Relaxed surfaces of Ca3GeO (Pm-3m)

Miller indices refer to the conventional cell with roughly a = 4.7 Å. A slab's termination, or an adsorbate's site, needn't be the most stable one. Unless it was free, the lattice is the bulk crystal's, which may come from another functional.

A (110) slab (15 Ca, 5 Ge and 5 O atoms), relaxed in r2SCAN+rVV10:
25
Lattice="4.6882 0 0 0 6.63 0 0 0 31.5951" pbc="T T F"
Ca 2.344 2.143 7.922
O 2.344 0.167 9.139
Ca 0 6.501 9.105
Ge 0 3.176 9.327
Ca 2.344 4.812 10.581
Ca 2.344 1.453 11.018
Ca 0 3.327 12.481
O 2.344 3.296 12.486
Ge 0 6.563 12.489
Ca 2.344 5.013 14.068
Ca 2.344 1.71 14.201
O 2.344 -0.001 15.798
Ge 0 3.291 15.798
Ca 0 6.576 15.798
Ca 2.344 1.71 17.394
Ca 2.344 5.013 17.527
Ca 0 3.327 19.115
O 2.344 3.296 19.109
Ge 0 6.563 19.106
Ca 2.344 1.453 20.577
Ca 2.344 4.812 21.014
Ge 0 3.176 22.268
O 2.344 0.167 22.456
Ca 0 6.501 22.49
Ca 2.344 2.143 23.673

A (110) slab (15 Ca, 5 Ge and 5 O atoms), relaxed in r2SCAN+rVV10 with the first 10 atoms held:
25
Lattice="4.6882 0 0 0 6.63 0 0 0 29.9376" pbc="T T F"
Ge 0 0 12.483
Ca 0 3.315 12.483
O 2.344 3.315 12.483
Ca 2.344 1.658 14.14
Ca 2.344 4.973 14.14
Ca 0 0 15.798
O 2.344 0 15.798
Ge 0 3.315 15.798
Ca 2.344 1.658 17.455
Ca 2.344 4.973 17.455
Ca 2.344 1.658 7.487
Ca 2.344 4.972 7.487
O 2.344 0 9.117
Ge 0 3.315 9.107
Ca 0 0 9.286
Ca 2.344 1.662 10.841
Ca 2.344 4.968 10.841
Ge 0 0 18.962
O 2.344 3.315 19.045
Ca 0 3.315 19.074
Ca 2.344 1.651 20.886
Ca 2.344 4.979 20.886
Ge 0 3.315 22.117
O 2.344 0 22.289
Ca 0 0 22.708

A (100) slab (9 Ca, 3 Ge and 3 O atoms), relaxed in r2SCAN+rVV10 with the first 5 atoms held:
15
Lattice="4.6882 0 0 0 4.6882 0 0 0 26.7404" pbc="T T F"
Ge 0 0 12.198
Ca 2.344 2.344 12.198
Ca 2.344 0 14.542
Ca 0 2.344 14.542
O 2.344 2.344 14.542
Ca 2.344 2.344 7.369
Ge 0 0 7.819
Ca 2.344 0 9.825
Ca 0 2.344 9.825
O 2.344 2.344 9.859
Ge 0 0 16.944
Ca 2.344 2.344 16.891
O 2.344 2.344 19.162
Ca 2.344 0 19.255
Ca 0 2.344 19.255

A (211) slab (18 Ca, 6 Ge and 6 O atoms), relaxed in r2SCAN+rVV10:
30
Lattice="6.63 0 0 0 8.1201 0 0 0 26.5036" pbc="T T F"
Ca 6.534 0.275 7.181
Ca 3.21 2.278 8.605
O 6.519 6.823 8.582
Ge 6.518 2.783 8.654
Ca 1.48 5.456 9.3
Ca 4.918 5.46 9.285
O 3.205 4.041 10.235
Ca 6.517 0.046 10.39
Ge 3.202 8.079 10.502
Ca 1.535 2.778 11.403
Ca 4.884 2.788 11.402
Ca 3.207 5.484 12.179
O 6.52 1.394 12.344
Ge 6.52 5.414 12.3
Ca 4.857 0.005 13.251
Ca 1.542 8.115 13.253
Ge 3.205 2.706 14.203
O 3.205 6.726 14.159
Ca 6.522 2.636 14.325
Ca 1.569 5.332 15.102
Ca 4.85 5.342 15.1
Ge 6.517 0.041 16.001
Ca 3.202 8.074 16.114
O 6.52 4.079 16.269
Ca 1.603 2.66 17.218
Ca 4.795 2.664 17.204
Ge 3.203 5.338 17.85
O 3.204 1.297 17.921
Ca 6.525 5.842 17.898
Ca 3.219 7.846 19.322
